Relaxed structures from a DFT study of gaseous SiH(NiPr2); name: (diisopropylamido)hydridosilicon

They can include metastable forms and fragments. An ion may have rearranged or come apart. Learned potentials proposed many of the starting structures.

The neutral form of SiH(NiPr2) (6 C, 15 H, 1 N and 1 Si atoms, singlet), relaxed in ωB97X-D3(BJ):
23
pbc="F F F"
Si -1.864 1.384 -0.983
H -1.49 0.992 -2.411
C 1.334 0.439 -1.704
C 0.392 -0.37 -0.811
C -0.23 -1.554 -1.552
N -0.643 0.489 -0.196
C -0.606 0.573 1.279
C -0.881 -0.78 1.939
C 0.687 1.217 1.786
H 0.788 0.864 -2.56
H 2.142 -0.201 -2.094
H 1.79 1.266 -1.138
H 0.997 -0.782 0.011
H -0.879 -2.135 -0.879
H 0.554 -2.223 -1.941
H -0.837 -1.205 -2.401
H -1.437 1.246 1.55
H -0.936 -0.666 3.033
H -1.839 -1.192 1.586
H -0.089 -1.514 1.722
H 1.571 0.6 1.559
H 0.645 1.345 2.879
H 0.83 2.206 1.327

The cation of SiH(NiPr2) (6 C, 15 H, 1 N and 1 Si atoms, charge +1, doublet), relaxed in ωB97X-D3(BJ):
23
pbc="F F F"
Si 0.096 0.22 -2.072
H 0.024 1.629 -2.562
C 1.198 -1.588 0.966
C -0.037 -1.416 0.085
C -0.067 -2.418 -1.06
N -0.102 -0.034 -0.462
C -0.362 1.076 0.516
C 0.81 2.052 0.555
C -1.699 1.745 0.209
H 1.196 -2.593 1.413
H 1.225 -0.859 1.789
H 2.117 -1.476 0.369
H -0.95 -1.537 0.693
H -0.975 -2.31 -1.678
H -0.057 -3.448 -0.675
H 0.83 -2.32 -1.702
H -0.439 0.573 1.491
H 1.756 1.532 0.765
H 0.647 2.801 1.344
H 0.911 2.599 -0.397
H -1.667 2.283 -0.753
H -1.939 2.482 0.989
H -2.514 1.006 0.174

The anion of SiH(NiPr2) (6 C, 15 H, 1 N and 1 Si atoms, charge -1, doublet), relaxed in ωB97X-D3(BJ):
23
pbc="F F F"
Si -1.91 1.42 -1.028
H -1.52 1.007 -2.464
C 1.346 0.425 -1.708
C 0.398 -0.37 -0.798
C -0.216 -1.563 -1.546
N -0.616 0.478 -0.191
C -0.599 0.569 1.258
C -0.888 -0.773 1.95
C 0.683 1.219 1.805
H 0.773 0.891 -2.525
H 2.127 -0.225 -2.143
H 1.834 1.232 -1.139
H 1.023 -0.795 0.011
H -0.836 -2.165 -0.862
H 0.566 -2.212 -1.98
H -0.868 -1.198 -2.355
H -1.434 1.245 1.515
H -0.956 -0.654 3.046
H -1.842 -1.181 1.58
H -0.095 -1.515 1.746
H 1.574 0.604 1.59
H 0.629 1.355 2.9
H 0.825 2.205 1.335
